Relaxed structures from a DFT study of these cases:
- an O vacancy near the interface of amorphous Al2O3 on amorphous InGaZnO4
- an O vacancy with added 2 H near the interface of amorphous Al2O3 on amorphous InGaZnO4

They can include metastable forms and reference structures, such as a clean host or a free molecule. Learned potentials proposed many of the starting structures, and made any amorphous part.

A periodic cell (Al52Ga20H2In20O157Zn20, charge +4), relaxed in r2SCAN:
271
Lattice="11 0 0 0 11 0 0 0 25.6374" pbc="T T T"
O 0.302 9.911 0.242
O 7.594 9.475 0.281
Ga 8.267 3.732 0.376
O 5.559 7.133 0.411
In 2.592 3.938 0.496
Zn 3.64 0.516 0.723
Zn 7.031 0.271 0.765
Ga 5.704 5.309 1.047
O 8.902 5.339 1.091
In 9.436 9.086 1.119
O 6.05 3.273 1.183
In 10.913 6.132 1.222
In 3.527 7.474 1.166
O 1.368 7.709 1.191
O 3.858 5.338 1.384
O 3.19 2.222 1.63
O 9.128 2.652 1.629
O 3.352 9.792 1.611
Zn 0.025 2.896 1.665
O 0.467 0.973 1.755
Zn 1.473 9.652 1.881
O 0.914 4.502 2.217
O 5.828 0.334 2.362
O 8.778 10.655 2.446
Ga 5.811 2.162 2.585
O 9.642 7.548 2.61
O 6.386 5.657 2.827
Zn 8.418 5.842 2.967
Ga 10.365 0.332 3.074
O 4.29 7.703 3.134
Ga 2.872 2.065 3.417
Zn 8.851 2.91 3.517
O 0.38 9.756 3.524
In 4.27 9.898 3.504
O 1.048 6.771 3.813
O 7.157 2.126 3.871
O 4.609 2.753 3.887
Zn 4.958 4.768 3.915
Ga 1.329 4.923 3.997
O 2.927 0.403 4.128
Ga 10.722 8.028 4.065
O 9.342 4.594 4.248
In 7.36 10.948 4.164
O 1.668 3.044 4.349
In 6.036 7.362 4.341
Zn 2.872 7.179 4.376
O 10.096 1.491 4.474
O 6.013 9.421 4.479
O 3.197 5.238 4.605
Zn 1.609 10.315 5.036
O 7.912 6.933 5.085
O 2.949 8.924 5.187
Ga 5.755 2.485 5.479
O 6.164 4.316 5.497
O 8.746 10.048 5.473
Zn 0.121 2.921 5.594
O 0.814 4.877 5.921
O 10.655 8.168 5.894
O 6.525 0.909 5.974
In 8.308 5.005 5.979
O 5.019 6.923 6.157
In 2.773 4.029 6.339
In 9.726 0.559 6.461
O 4.187 2.415 6.625
In 8.614 8.27 6.674
O 0.741 10.76 6.707
Zn 0.246 6.486 6.771
O 9.704 2.663 6.992
In 3.814 8.364 6.999
O 1.495 2.484 7.11
Zn 2.729 0.958 7.237
Zn 5.702 5.456 7.247
O 9.363 6.308 7.435
O 1.714 7.613 7.638
O 4.045 10.479 7.55
Ga 0.69 9.195 7.719
In 6.253 10.864 7.728
O 7.379 4.424 7.788
O 6.974 8.874 7.893
O 3.992 4.614 8.029
O 8.391 0.424 8.117
In 8.085 2.556 8.49
Ga 4.478 2.748 8.517
O 10.047 9.003 8.628
O 6.083 1.865 8.697
In 0.221 3.095 8.672
Zn 8.433 5.536 9.045
O 4.106 8.251 9.094
O 1.805 9.778 9.204
O 3.235 1.488 9.27
O 5.92 6.148 9.279
Ga 3.728 10.086 9.469
O 10.832 1.242 9.578
O 9.438 3.854 9.593
Zn 2.166 7.652 9.638
In 6.249 8.157 9.72
Ga 4.37 5.34 9.764
O 1.688 3.963 9.861
In 9.323 10.895 9.934
O 5.567 10.415 9.967
Zn 1.468 0.446 10.053
Ga 9.979 7.865 10.156
O 8.311 7.029 10.317
O 4.615 3.573 10.353
O 0.517 6.939 10.491
Zn 6.147 1.356 10.615
O 8.082 1.507 10.59
Ga 2.851 2.817 10.854
O 3.244 6.381 10.852
O 9.733 9.369 11.295
In 9.336 2.879 11.54
O 3.184 9.657 11.464
O 2.128 1.297 11.613
In 1.333 5.24 11.581
O 5.728 8.483 11.935
Zn 7.583 6.189 12.049
Zn 4.905 10.395 12.072
Ga 4.354 7.178 12.171
O 5.188 1.341 12.257
O 0.043 3.692 12.269
O 2.886 3.929 12.366
O 8.072 4.357 12.367
O 5.621 5.896 12.439
Zn 4.743 4.168 12.511
O 10.229 1.049 12.606
Ga 2.136 9.202 12.913
Ga 1.035 1.27 13.008
Ga 9.719 8.94 13.088
O 8.2 7.825 13.231
O 0.497 8.285 13.342
O 3.291 7.828 13.511
O 0.92 5.547 13.728
Ga 6.591 8.574 13.678
Ga 5.971 1.677 13.868
O 7.767 2.022 13.938
O 1.613 10.692 13.915
Al 7.828 3.889 14.048
Al 0.169 3.986 14.032
O 6.008 10.348 13.955
O 5.84 3.633 14.063
In 9.504 1.089 14.541
O 0.883 2.376 14.451
Al 0.685 7.006 14.615
O 9.463 9.977 14.617
O 9.527 3.842 14.694
O 7.381 5.438 15.018
Al 5.636 5.002 15.232
O 4.125 5.829 15.246
O 5.673 7.998 15.219
Al 3.757 7.638 15.35
O 5.016 1.264 15.448
O 3.457 9.558 15.401
Al 4.985 10.459 15.4
O 10.14 7.214 15.461
O 2.032 6.949 15.734
Al 1.909 10.423 15.674
O 3.072 3.435 15.931
Al 2.593 5.194 16.029
Al 9.857 8.921 16.017
Al 1.503 2.583 16.14
Al 8.506 6.519 16.05
O 0.612 4.183 16.153
O 2.124 0.971 16.447
O 8.19 8.318 16.391
O 0.509 9.575 16.432
O 10.021 1.686 16.451
Al 9.785 3.707 16.51
Al 4.517 2.618 16.557
O 7.943 3.055 16.748
O 5.58 4.03 16.758
Al 6.467 8.179 16.919
O 5.598 9.951 16.998
O 9.025 5.221 17.145
O 6.821 6.38 17.338
H 6.513 0.103 17.425
Al 7.19 4.513 17.439
O 4.099 7.721 17.384
Al 8.65 1.763 17.683
O 2.671 5.283 17.837
O 7.079 0.799 17.897
O 2.73 10.122 17.899
Al 4.247 9.342 18.032
O 4.194 1.801 18.113
O 1.411 2.618 18.161
Al 1.014 9.481 18.218
Al 2.511 0.927 18.29
O 9.824 3.196 18.444
Al 2.936 6.901 18.473
O 1.421 7.781 18.584
Al 1.428 4.362 18.681
O 6.672 8.441 18.716
O 10.284 9.017 18.692
O 0.866 0.223 18.921
H 6.886 0.683 18.869
O 0.112 5.485 18.901
O 9.383 0.793 18.966
Al 10.898 1.825 18.973
Al 7.246 6.757 19.113
O 7.432 4.623 19.235
Al 9.389 4.895 19.207
O 8.978 6.719 19.327
Al 10.722 7.27 19.267
Al 9.498 10.209 19.737
Al 4.781 1.601 19.78
O 4.543 9.389 19.774
Al 6.333 9.602 20.036
O 3.571 6.7 20.132
O 3.217 0.768 20.167
O 6.07 0.447 20.299
O 2.036 4.176 20.378
O 6.074 6.348 20.391
O 5.856 2.824 20.535
O 8.026 9.821 20.506
O 0.475 1.922 20.643
O 1.83 9.562 20.748
Al 0.959 0.159 20.819
Al 6.211 4.596 20.765
O 9.762 4.618 20.962
O 0.054 7.345 21.006
Al 3.503 10.082 21.085
Al 2.979 5.437 21.19
O 10.371 10.458 21.215
Al 4.96 7.428 21.283
Al 1.386 3.021 21.578
O 6.184 8.738 21.63
O 4.415 4.569 21.743
Al 6.729 1.648 21.767
Al 1.533 8.075 21.818
Al 0.018 5.718 21.853
O 3.528 8.436 22.077
O 1.819 6.265 22.206
Al 7.675 9.55 22.213
O 8.324 2.354 22.261
O 7.182 4.833 22.302
Al 8.862 4.208 22.442
O 1.153 0.302 22.591
O 2.743 2.441 22.574
O 0.512 4.026 22.681
O 3.998 10.96 22.667
O 6.994 0.087 22.86
Al 4.222 3.313 22.956
Al 10.635 10.22 22.975
O 5.648 2.271 23.112
O 9.742 5.914 23.111
O 5.088 6.718 23.07
O 9.097 9.07 23.118
Al 2.584 0.825 23.34
O 0.726 8.764 23.322
Al 6.53 5.823 23.634
Al 4.123 8.084 23.713
Al 5.429 10.937 23.743
Al 9.275 7.429 23.84
Al 8.819 1.786 23.897
O 10.087 0.572 24.199
O 9.366 3.556 24.228
O 7.535 7.202 24.173
O 5.374 9.229 24.299
Al 0.139 3.962 24.378
O 4.143 3.497 24.704
O 2.822 8.003 24.825
O 2.244 0.521 24.996
Al 5.791 2.666 25.029
O 6.613 4.648 24.998
Al 1.033 8.351 25.074
O 7.569 1.967 25.164
Al 6.563 8.279 25.221
O 5.27 0.85 25.264
O 1.011 5.186 25.259
O 10.248 7.633 25.306
O 0.676 2.595 25.362
Al 0.532 0.749 25.532

A periodic cell (Al52Ga20H2In20O157Zn20, charge +4), relaxed in r2SCAN:
271
Lattice="11 0 0 0 11 0 0 0 25.6374" pbc="T T T"
O 7.592 9.495 0.288
O 0.308 9.932 0.258
Ga 8.265 3.758 0.376
O 5.561 7.149 0.414
In 2.595 3.948 0.492
Zn 7.026 0.296 0.744
Zn 3.647 0.525 0.716
Ga 5.704 5.322 1.049
O 8.906 5.358 1.104
In 9.435 9.104 1.123
O 6.045 3.283 1.178
In 10.915 6.149 1.227
In 3.528 7.482 1.165
O 1.371 7.726 1.2
O 3.859 5.349 1.385
O 3.202 2.232 1.626
O 9.122 2.666 1.624
O 3.357 9.803 1.608
Zn 0.017 2.917 1.667
O 0.476 0.998 1.765
Zn 1.48 9.665 1.89
O 0.914 4.517 2.22
O 5.831 0.341 2.352
O 8.79 10.667 2.455
Ga 5.806 2.169 2.577
O 9.647 7.567 2.618
O 6.386 5.663 2.829
Zn 8.425 5.858 2.979
Ga 10.378 0.343 3.078
O 4.289 7.713 3.134
Ga 2.874 2.068 3.41
Zn 8.845 2.913 3.512
O 0.392 9.769 3.537
In 4.277 9.906 3.498
O 1.047 6.777 3.825
O 7.152 2.128 3.868
O 4.61 2.756 3.887
Zn 4.958 4.77 3.914
Ga 1.329 4.928 4
O 2.933 0.407 4.127
Ga 10.727 8.043 4.072
O 9.347 4.59 4.25
In 7.368 10.951 4.158
O 1.673 3.047 4.346
In 6.038 7.367 4.335
Zn 2.873 7.186 4.373
O 10.094 1.496 4.481
O 6.018 9.427 4.474
O 3.199 5.243 4.607
Zn 1.623 10.324 5.048
O 7.917 6.929 5.073
O 2.956 8.927 5.193
Ga 5.765 2.481 5.472
O 6.167 4.315 5.495
O 8.749 10.039 5.469
Zn 0.123 2.918 5.59
O 0.816 4.869 5.924
O 10.66 8.168 5.904
O 6.543 0.908 5.979
In 8.306 5.001 5.975
O 5.033 6.92 6.154
In 2.781 4.017 6.33
In 9.73 0.547 6.459
O 4.2 2.408 6.621
In 8.616 8.263 6.668
O 0.744 10.752 6.72
Zn 0.244 6.478 6.767
O 9.717 2.645 7.002
In 3.82 8.352 6.998
O 1.504 2.474 7.101
Zn 2.745 0.952 7.247
Zn 5.706 5.445 7.24
O 9.359 6.302 7.431
O 1.716 7.597 7.642
O 4.051 10.463 7.57
Ga 0.696 9.182 7.725
In 6.258 10.852 7.728
O 7.386 4.401 7.782
O 6.982 8.864 7.893
O 3.996 4.606 8.028
O 8.404 0.407 8.124
In 8.094 2.539 8.49
Ga 4.489 2.744 8.513
O 10.058 8.99 8.643
O 6.089 1.85 8.7
In 0.231 3.084 8.662
Zn 8.432 5.521 9.039
O 4.116 8.209 9.089
O 1.813 9.762 9.213
O 3.226 1.514 9.255
O 5.942 6.126 9.27
Ga 3.735 10.03 9.485
O 10.841 1.25 9.616
O 9.45 3.846 9.592
Zn 2.165 7.602 9.633
In 6.269 8.133 9.72
Ga 4.387 5.328 9.762
O 1.671 3.958 9.88
In 9.342 10.878 9.94
Zn 1.495 0.448 10.037
O 5.57 10.391 9.971
Ga 9.987 7.846 10.166
O 8.321 7.005 10.321
O 4.624 3.564 10.357
O 0.519 6.912 10.508
Zn 6.155 1.335 10.609
O 8.092 1.491 10.593
Ga 2.86 2.818 10.846
O 3.251 6.352 10.849
O 9.73 9.346 11.303
In 9.379 2.849 11.517
O 3.208 9.622 11.464
O 2.166 1.284 11.606
In 1.318 5.207 11.612
O 5.746 8.446 11.925
Zn 7.604 6.156 12.052
Zn 4.927 10.366 12.074
Ga 4.368 7.149 12.159
O 5.217 1.317 12.259
O 0.078 3.602 12.326
O 2.889 3.913 12.379
O 8.142 4.332 12.388
O 5.642 5.867 12.423
Zn 4.744 4.154 12.528
O 10.241 1.004 12.584
Ga 2.146 9.163 12.905
Ga 1.046 1.277 12.979
Ga 9.722 8.92 13.097
O 8.213 7.791 13.238
O 0.5 8.262 13.353
O 3.289 7.77 13.496
O 0.847 5.521 13.725
Ga 6.596 8.525 13.677
Ga 5.992 1.663 13.865
O 5.997 10.292 13.944
O 1.613 10.673 13.871
O 7.781 1.996 14.035
O 5.868 3.619 14.059
Al 0.164 3.942 14.097
Al 7.861 3.864 14.055
In 9.565 1.069 14.527
O 0.862 2.304 14.489
Al 0.677 6.98 14.622
O 9.455 9.956 14.626
O 9.527 3.761 14.792
O 7.418 5.404 15.023
O 5.673 7.926 15.206
Al 5.673 4.979 15.253
O 4.147 5.783 15.278
Al 3.753 7.59 15.345
O 5.037 1.229 15.429
O 3.441 9.509 15.361
Al 4.952 10.432 15.368
O 10.147 7.192 15.49
Al 1.909 10.398 15.621
O 2.036 6.898 15.718
O 3.13 3.408 15.91
Al 9.851 8.9 16.03
Al 1.584 2.541 16.145
O 0.657 4.138 16.147
Al 2.609 5.154 16.056
Al 8.518 6.487 16.066
O 2.202 0.923 16.401
O 8.177 8.283 16.388
O 0.514 9.572 16.403
O 10.017 1.569 16.495
Al 4.56 2.579 16.544
Al 9.821 3.654 16.623
O 5.665 3.961 16.748
Al 6.45 8.118 16.903
O 5.553 9.879 16.956
O 8.038 2.978 17.052
O 9.023 5.195 17.176
O 6.811 6.338 17.349
O 4.056 7.675 17.378
H 6.463 10.772 17.372
Al 7.22 4.478 17.522
Al 8.601 1.462 17.583
O 7.178 0.418 17.826
O 2.571 5.248 17.848
O 2.752 10.116 17.906
O 4.275 1.753 18.089
O 1.538 2.548 18.117
Al 4.233 9.278 18.055
Al 1.015 9.526 18.185
Al 2.561 0.917 18.276
O 10.27 3.429 18.47
Al 2.852 6.872 18.46
Al 1.215 4.331 18.625
O 1.407 7.858 18.6
O 6.626 8.428 18.696
O 10.256 9.104 18.658
H 6.877 0.544 18.777
O 0.872 0.224 18.915
O 0.12 5.679 18.931
O 9.386 0.922 19.037
Al 10.964 1.845 18.951
Al 7.224 6.758 19.128
Al 9.437 5.006 19.218
O 7.469 4.667 19.293
O 8.951 6.805 19.333
Al 10.698 7.387 19.302
Al 9.496 10.282 19.747
Al 4.812 1.601 19.769
O 4.544 9.375 19.792
Al 6.337 9.595 20.027
O 3.539 6.714 20.107
O 6.106 0.451 20.24
O 3.249 0.774 20.154
O 1.933 4.198 20.341
O 6.042 6.354 20.392
O 5.873 2.834 20.532
O 8.034 9.815 20.488
O 0.5 1.919 20.634
Al 0.961 0.173 20.829
Al 6.204 4.611 20.783
O 1.835 9.592 20.777
O 9.765 4.677 20.963
O 0.017 7.431 21.047
Al 2.933 5.43 21.124
Al 3.508 10.1 21.087
O 10.365 10.488 21.226
Al 4.931 7.44 21.272
Al 1.365 3.047 21.573
O 6.19 8.737 21.624
O 4.38 4.576 21.702
Al 6.748 1.675 21.763
Al 0.013 5.764 21.843
Al 1.531 8.104 21.832
O 3.526 8.445 22.084
O 1.803 6.281 22.172
Al 7.677 9.56 22.2
O 8.34 2.382 22.269
O 7.182 4.852 22.312
Al 8.875 4.244 22.445
O 1.143 0.327 22.605
O 2.731 2.465 22.566
O 0.485 4.039 22.685
O 3.994 10.982 22.663
O 6.982 0.103 22.83
Al 4.212 3.337 22.94
Al 10.634 10.244 22.987
O 5.652 2.307 23.099
O 9.743 5.939 23.12
O 5.085 6.721 23.072
O 9.093 9.098 23.126
Al 2.58 0.851 23.338
O 0.73 8.792 23.341
Al 6.533 5.846 23.642
Al 4.125 8.086 23.717
Al 5.427 10.947 23.73
Al 9.277 7.455 23.844
Al 8.832 1.818 23.908
O 10.088 0.595 24.216
O 9.364 3.586 24.248
O 7.538 7.223 24.179
O 5.374 9.241 24.294
Al 0.139 3.986 24.384
O 4.143 3.519 24.691
O 2.823 8.012 24.829
O 2.247 0.545 24.997
Al 5.789 2.685 25.015
O 6.619 4.668 25.006
Al 1.036 8.372 25.085
O 5.269 0.867 25.246
O 7.565 1.981 25.158
Al 6.563 8.298 25.224
O 1.016 5.209 25.263
O 10.249 7.655 25.314
O 0.681 2.619 25.37
Al 0.538 0.77 25.539

A periodic cell (Al52Ga20H2In20O157Zn20, charge +2), relaxed in r2SCAN:
271
Lattice="11 0 0 0 11 0 0 0 25.6374" pbc="T T T"
O 7.611 9.503 0.242
Ga 8.297 3.754 0.341
O 0.29 9.93 0.255
In 2.586 3.962 0.521
O 5.695 7.183 0.604
Zn 6.961 0.268 0.704
Zn 3.572 0.542 0.683
Ga 5.711 5.314 1.097
O 8.979 5.336 1.084
In 3.586 7.522 1.102
O 1.407 7.731 1.14
In 9.437 9.1 1.102
O 5.91 3.247 1.195
In 10.966 6.151 1.173
O 3.857 5.393 1.342
O 3.118 2.208 1.634
O 9.087 2.663 1.632
O 3.37 9.811 1.592
Zn 10.99 2.895 1.669
O 0.421 0.975 1.77
Zn 1.494 9.655 1.852
O 0.944 4.477 2.175
O 5.834 0.295 2.345
O 8.823 10.587 2.534
Ga 5.826 2.118 2.587
O 9.669 7.528 2.551
O 6.419 5.58 2.877
Zn 8.468 5.799 2.952
Ga 10.4 0.307 3.138
O 4.352 7.71 3.097
Ga 2.876 2.024 3.429
Zn 8.868 2.852 3.541
O 0.426 9.717 3.5
In 4.338 9.894 3.475
O 1.094 6.714 3.706
O 7.167 2.077 3.863
O 4.619 2.697 3.893
Zn 5.012 4.707 3.983
Ga 1.363 4.87 3.966
Ga 10.77 7.967 3.984
O 2.958 0.362 4.153
In 7.451 10.931 4.228
O 1.65 3.001 4.333
O 9.349 4.547 4.259
Zn 2.913 7.126 4.268
In 6.076 7.34 4.327
O 10.102 1.449 4.543
O 6.077 9.407 4.48
O 3.226 5.193 4.58
Zn 1.647 10.185 5.002
O 7.96 6.912 5.053
O 3.006 8.837 5.13
Ga 5.738 2.416 5.503
Zn 0.114 2.909 5.61
O 6.176 4.231 5.553
O 8.803 10.095 5.625
O 10.697 8.11 5.784
O 0.842 4.871 5.879
O 6.623 0.913 6.01
In 8.28 4.986 5.968
O 5.088 6.809 6.149
In 2.79 4.043 6.368
O 4.135 2.334 6.573
In 9.829 0.522 6.692
Zn 0.297 6.491 6.717
In 8.713 8.238 6.654
O 0.892 10.719 6.705
In 3.897 8.278 6.934
O 9.702 2.637 7.036
Zn 2.733 0.89 7.055
O 1.5 2.506 7.125
O 4.176 10.379 7.349
Zn 5.644 5.354 7.369
O 9.426 6.255 7.396
O 1.78 7.608 7.585
In 6.368 10.819 7.725
O 7.416 4.425 7.813
O 7.011 8.802 7.818
Ga 0.806 9.209 7.796
O 3.969 4.501 8.091
O 8.412 0.395 8.319
In 8.044 2.54 8.501
Ga 4.352 2.671 8.511
O 10.107 8.911 8.482
O 6.021 1.862 8.63
In 0.232 3.038 8.707
Zn 8.559 5.487 9.008
O 3.27 1.155 9.105
O 4.169 8.275 9.057
O 10.911 1.026 9.232
Ga 3.813 10.175 9.23
O 5.891 6.05 9.318
O 1.897 9.716 9.293
O 9.467 3.804 9.632
Zn 2.204 7.592 9.557
In 6.267 8.091 9.61
O 5.591 10.39 9.945
Zn 1.559 0.514 9.992
O 1.665 3.819 9.999
Ga 9.935 7.876 10.022
Ga 4.566 5.215 10.242
O 8.271 7.013 10.229
In 9.368 0.131 10.281
O 4.516 3.337 10.389
O 0.439 6.912 10.383
Zn 5.979 1.461 10.559
O 7.92 1.669 10.627
O 3.116 6.363 10.783
Ga 2.848 2.897 11.162
O 9.634 9.291 11.245
In 1.202 5.279 11.531
In 9.192 2.94 11.637
O 3.333 9.335 11.613
O 2.133 1.284 11.66
Zn 7.355 6.173 11.839
O 5.855 8.374 11.941
O 5.32 5.848 12.03
Ga 4.167 7.434 11.969
Zn 5.069 10.279 12.005
O 10.146 0.957 12.195
O 5.213 1.178 12.283
O 10.963 3.659 12.267
O 8.076 4.517 12.407
O 2.803 4.119 12.522
Ga 0.8 1.287 12.914
Ga 9.715 8.78 12.998
Ga 2.154 9.182 13.003
O 8.256 7.712 13.318
O 0.497 8.247 13.305
Zn 4.384 4.652 13.365
O 0.717 5.596 13.63
O 3.224 7.675 13.552
Ga 6.016 1.864 13.741
Ga 6.613 8.416 13.716
O 1.426 10.675 13.888
O 7.861 2.122 13.99
O 5.898 3.688 14.027
Al 0.081 3.999 14.016
O 6.137 10.158 14.011
Al 7.754 4.039 14.063
O 0.87 2.42 14.33
H 10.716 10.21 14.453
Al 0.707 7.002 14.589
O 9.786 9.902 14.607
O 9.466 3.994 14.846
O 7.389 5.597 14.975
O 4.107 5.754 15.233
O 5.723 7.653 15.247
O 3.522 9.606 15.2
Al 3.699 7.613 15.334
In 8.856 0.884 15.423
O 5.164 1.333 15.373
Al 5.074 10.54 15.352
O 10.29 7.197 15.624
Al 2.018 10.489 15.599
O 2.021 6.914 15.723
O 3.051 3.439 15.784
Al 5.784 5.74 15.783
Al 8.678 6.459 15.878
O 0.721 4.33 16.035
Al 2.491 5.13 16.032
Al 1.41 2.539 16.057
O 2.261 1.023 16.32
O 8.252 8.22 16.318
Al 4.538 2.75 16.391
Al 9.977 8.853 16.359
O 0.653 9.601 16.352
O 10.547 2.002 16.564
H 7.092 2.606 16.562
Al 10.037 3.789 16.611
O 5.714 4.121 16.701
O 5.595 9.764 16.837
Al 6.593 8.252 16.938
O 8.858 5.126 17.105
O 7.664 2.718 17.339
O 3.964 7.709 17.297
O 6.609 6.38 17.383
Al 7.188 4.52 17.646
O 2.572 5.261 17.817
O 2.845 10.221 17.78
Al 7.849 1.013 17.916
Al 4.28 9.313 17.945
O 4.307 1.975 17.951
O 1.557 2.648 18.061
Al 1.141 9.62 18.095
Al 2.653 1.097 18.189
Al 2.787 6.902 18.374
O 10.179 9.097 18.366
O 10.203 3.535 18.47
Al 10.871 1.85 18.596
O 1.4 7.962 18.572
O 6.431 0.435 18.683
Al 1.266 4.347 18.678
O 6.797 8.513 18.715
O 0.875 0.244 18.782
O 9.32 0.825 18.807
O 0.138 5.725 18.825
Al 7.237 6.821 19.196
O 7.501 4.776 19.349
Al 9.47 5.038 19.261
O 8.988 6.846 19.302
Al 10.746 7.408 19.256
Al 5.111 1.518 19.52
Al 9.513 10.266 19.638
O 4.593 9.32 19.702
O 3.347 0.908 19.926
Al 6.395 9.935 19.88
O 3.484 6.749 19.989
O 0.462 1.957 20.409
O 1.91 4.276 20.37
O 5.973 6.397 20.366
O 6.029 2.805 20.45
O 8.038 10.156 20.518
Al 0.997 0.237 20.697
Al 6.164 4.628 20.834
Al 4.876 7.751 20.836
O 2.072 9.774 20.804
O 5.585 0.359 20.916
O 9.808 4.73 20.968
O 0.147 7.473 20.975
O 10.502 10.333 21.039
Al 3.763 10.462 20.999
Al 2.98 5.493 21.12
Al 1.302 3.011 21.495
O 6.26 8.775 21.478
O 4.402 4.561 21.643
Al 6.63 1.671 21.849
Al 1.682 8.206 21.785
Al 0.087 5.803 21.865
O 3.627 8.331 22.028
O 1.854 6.321 22.192
Al 7.635 9.632 22.177
O 8.293 2.358 22.259
O 7.214 4.876 22.314
Al 8.896 4.22 22.425
O 1.016 0.508 22.497
O 2.701 2.479 22.51
O 0.466 4.008 22.657
O 3.874 10.96 22.784
Al 4.158 3.373 22.945
Al 10.638 10.264 22.869
O 7.012 0.117 23.018
O 9.108 9.096 22.997
O 5.628 2.409 23.136
O 9.796 5.973 23.101
Al 2.47 0.88 23.323
O 0.799 8.891 23.275
O 5.051 6.494 23.468
Al 6.587 5.793 23.717
Al 4.164 7.953 23.66
Al 9.293 7.486 23.797
Al 5.368 10.867 23.763
Al 8.742 1.75 23.887
O 10.033 0.55 24.174
O 9.338 3.564 24.21
O 7.589 7.201 24.198
O 5.388 9.158 24.261
Al 0.123 3.944 24.359
O 4.08 3.5 24.702
O 2.845 8.059 24.778
O 2.152 0.541 24.974
Al 5.74 2.678 25.041
Al 1.063 8.415 25.029
O 6.688 4.626 25.088
O 5.219 0.844 25.243
O 7.53 1.974 25.184
O 1.02 5.168 25.218
O 10.29 7.685 25.245
Al 6.585 8.259 25.223
O 0.593 2.584 25.367
Al 0.457 0.756 25.537
